Relaxed structures from a DFT study of the reaction C3H9OSi* + H* → C3H10OSi at a full inhibitor layer of hexamethyldisilazane (bound by SiMe3(NHSiMe3) + H* → SiC3H9* + SiC3H11N; 2.5 per nm²) on amorphous HfO2 with 6.7 OH per nm²

They can include metastable forms and reference structures, such as a clean host or a free molecule. Learned potentials proposed many of the starting structures, and made any amorphous part.

A slab (C6H28Hf28O62Si2), relaxed in r2SCAN+rVV10 with the first 49 atoms held:
126
Lattice="11.0452 0 0 -0.3012 10.8186 0 0 0 32.5" pbc="T T F"
H 3.936 6.808 6
O 4.147 7.473 6.655
H 0.503 1.544 7.021
H 2.618 3.776 7.005
O 1.034 0.885 7.479
O 1.971 3.436 7.627
H 6.892 8.544 7.691
O 1.544 9.102 7.869
O 9.528 8.735 8.066
Hf 3.057 7.979 8.209
H 4.377 10.627 8.22
O 2.018 6.307 8.3
O 4.565 9.685 8.312
O 6.901 8.257 8.61
Hf -0.088 9.996 8.559
O 10.165 4.413 8.75
Hf 2.333 1.742 8.914
O 4.261 1.958 8.916
Hf 1.026 4.792 8.981
H 6.879 6.044 8.958
O 9.872 0.572 9.287
O 6.962 5.309 9.578
O 7.571 2.533 9.751
Hf 8.725 8.243 9.782
O 1.72 0.124 9.932
Hf 5.617 9.168 10.042
O 1.548 3.061 10.13
Hf 8.717 4.309 10.109
O 3.958 7.954 10.117
Hf 5.618 2.347 10.356
O 9.403 6.454 10.389
O 10.53 9.066 10.431
O 5.564 0.263 10.567
Hf 8.797 1.012 10.78
O 7.66 9.826 10.836
O 0.983 5.385 10.872
O 5.046 4.194 10.951
O 6.887 7.56 10.973
O 9.74 2.813 11.216
Hf 6.206 5.764 11.69
O 1.466 8.172 11.661
Hf 0.733 10.249 11.7
Hf -0.152 6.857 11.828
Hf 0.517 3.438 11.92
O 7.726 4.499 11.956
O 4.279 2.079 12.061
O 6.846 1.814 12.203
Hf 3.387 7.977 12.179
O 5.192 9.052 12.168
O 9.952 0.15 12.27
O 0.972 1.469 12.342
O 4.177 6.118 12.329
O 10.306 5.045 12.607
O 2.795 10.178 12.566
Hf 5.159 0.31 12.653
Hf 7.391 8.705 12.744
Hf 4.031 3.995 12.803
O 9.414 8.089 12.809
O 2.081 3.829 13.114
O 6.754 6.893 13.47
O 6.699 10.458 13.49
Hf 7.502 3.132 13.595
O 5.811 4.295 13.599
O 0.465 9.904 13.744
O 0.416 6.891 13.927
Hf 10.79 1.047 13.989
O -0.084 3.156 14.235
O 8.873 1.723 14.261
O 3.042 8.1 14.255
O 4.464 0.125 14.55
Hf 10.238 5.183 14.589
O 8.306 4.699 14.8
Hf 10.178 8.595 14.76
Hf 2.29 10.094 14.765
H 5.885 4.865 14.867
O 3.193 5.144 14.867
O 7.945 8.777 14.854
O 6.545 1.872 15.004
Hf 7.912 0.159 15.138
O 1.567 1.226 15.078
O 3.916 2.862 15.089
Hf 1.819 3.309 15.104
Hf 7.417 6.71 15.37
Hf 1.982 6.797 15.399
O 9.631 10.525 15.408
O 9.462 6.852 15.638
O 0.793 5.084 15.787
O 5.927 5.294 15.829
O 1.033 8.591 15.882
Hf 4.963 1.399 16.13
Hf 4.231 4.466 16.526
O 3.144 10.733 16.716
O 6.706 0.07 16.866
O 6.429 7.578 16.882
H 6.492 8.534 16.978
O 2.363 3.539 17.148
O 3.319 6.378 17.12
H 3.982 7.049 17.344
O 5.049 2.886 17.44
H 2.549 10.784 17.469
H 9.141 1.796 17.617
H 7.679 2.715 18.025
H 10.375 3.978 18.02
H 8.996 9.628 18.05
H 0.888 1.1 18.073
C 8.315 1.883 18.334
Si 7.343 0.292 18.409
H 0.237 5.402 18.52
Si 1.67 3.39 18.645
C 0.072 4.344 18.733
H 7.694 8.736 18.849
C 8.198 9.702 18.797
C 1.354 1.57 18.945
H 2.293 1.052 19.165
H 8.765 2.132 19.299
H 5.288 1.234 19.396
H 5.008 10.279 19.528
C 5.919 0.365 19.601
H 10.68 4.26 19.733
H 3.047 5.128 19.747
H 0.692 1.411 19.8
H 3.841 3.543 19.826
H 8.682 9.883 19.761
C 2.879 4.057 19.898
H 6.274 0.444 20.632
H 2.503 3.927 20.916
